Relaxed point defects in CdO (Fm-3m)

Each is one defect in a periodic cell, named by the atoms that it adds and removes. Nearby atoms may have rearranged, and its site needn't be the most stable one. Unless it was free, the lattice is the bulk crystal's, which may come from another functional.

One interstitial P atom (Cd27O27P, atomic moments summing to 0.8 μB), loosely relaxed in r2SCAN:
55
Lattice="-7.0588 0 7.0588 0 7.0588 7.0588 -7.0588 7.0588 0" pbc="T T T"
Cd -7.056 7.061 0.036
O -2.448 2.376 2.345
Cd -0.325 2.428 2.334
O -4.685 4.596 2.344
Cd -4.612 6.697 2.291
O -7.164 6.968 2.374
O -4.708 2.356 4.635
O -7.064 4.682 4.705
Cd -4.716 4.708 4.726
O -2.361 4.707 4.693
O -9.432 7.051 4.703
Cd -7.049 7.073 4.698
Cd -2.375 7.052 4.714
Cd -9.421 9.405 4.73
Cd -7.074 11.752 4.722
O -4.712 6.995 4.848
O -7.148 9.42 4.848
Cd -4.727 9.41 4.976
Cd -4.709 2.343 6.842
O -7.066 2.363 7.014
Cd -7.051 4.72 7.045
O -4.719 4.729 7.018
O -11.75 7.042 6.984
Cd -9.391 7.062 7.039
O -9.386 9.396 7.023
O -9.423 4.691 7.062
O -7.063 7.049 7.069
Cd -4.71 7.039 7.09
O -2.346 7.076 7.062
Cd -7.08 9.408 7.092
O -4.69 9.432 7.138
Cd -9.425 11.752 7.075
O -7.043 11.774 7.067
O -11.229 9.953 8.917
Cd -9.384 4.725 9.411
O -7.061 4.762 9.414
Cd -4.73 4.92 9.422
O -9.332 7.045 9.408
Cd -7.05 7.062 9.425
O -4.702 7.127 9.421
Cd -9.194 9.387 9.417
O -6.988 9.417 9.425
Cd -4.713 9.4 9.417
O -9.375 11.801 9.419
Cd -7.076 11.764 9.418
Cd -9.418 14.102 9.415
P -12.175 8.979 9.697
O -9.432 9.413 11.749
O -11.768 11.748 11.747
Cd -9.406 11.771 11.748
O -7.062 7.061 11.782
Cd -7.076 9.403 11.772
Cd -11.774 14.102 11.763
Cd -9.404 9.406 14.087
Cd -11.769 11.768 14.08

One interstitial P atom (Cd27O27P, charge +4, atomic moments summing to 0.7 μB), loosely relaxed in r2SCAN:
55
Lattice="-7.0588 0 7.0588 0 7.0588 7.0588 -7.0588 7.0588 0" pbc="T T T"
Cd -7.059 7.056 0.002
Cd -2.348 2.345 0.064
Cd -4.71 4.708 0.062
Cd -2.347 0.063 2.348
Cd -0.063 2.344 2.348
Cd -6.995 4.709 2.347
Cd -4.712 6.989 2.346
Cd -4.676 2.381 2.383
O -2.352 2.35 2.353
O -4.706 4.702 2.352
Cd -2.383 4.671 2.383
O -7.058 7.056 2.367
Cd -4.71 0.062 4.712
Cd -6.995 2.344 4.711
O -4.705 2.35 4.703
Cd -2.382 2.38 4.675
O -6.989 4.659 4.667
Cd -4.675 4.67 4.673
O -2.351 4.701 4.703
Cd -0.06 4.709 4.712
O -4.662 6.983 4.667
Cd -2.345 6.99 4.713
O -9.452 7.127 4.67
Cd -7.058 7.055 4.681
O -7.125 9.45 4.671
Cd -9.089 5.026 5.025
Cd -5.023 9.085 5.024
Cd -4.711 2.343 6.992
O -4.664 4.661 6.985
Cd -2.345 4.709 6.994
O -9.449 9.448 6.989
O -7.058 2.361 7.062
O -9.45 4.665 7.127
Cd -7.058 4.678 7.059
O -11.752 7.057 7.063
Cd -9.434 7.056 7.06
O -7.056 7.053 7.054
Cd -4.681 7.057 7.06
O -2.366 7.056 7.063
Cd -7.058 9.432 7.062
O -4.668 9.449 7.126
O -7.059 11.751 7.063
Cd -5.02 5.023 9.087
Cd -9.1 9.095 9.094
Cd -7.058 7.058 9.437
O -7.124 4.669 9.452
O -9.445 6.988 9.452
O -4.672 7.126 9.452
O -6.995 9.444 9.452
O -11.487 9.695 9.696
O -9.695 11.488 9.696
P -10.592 10.593 10.593
O -9.696 9.698 11.489
O -11.488 11.486 11.49
O -7.058 7.056 11.758
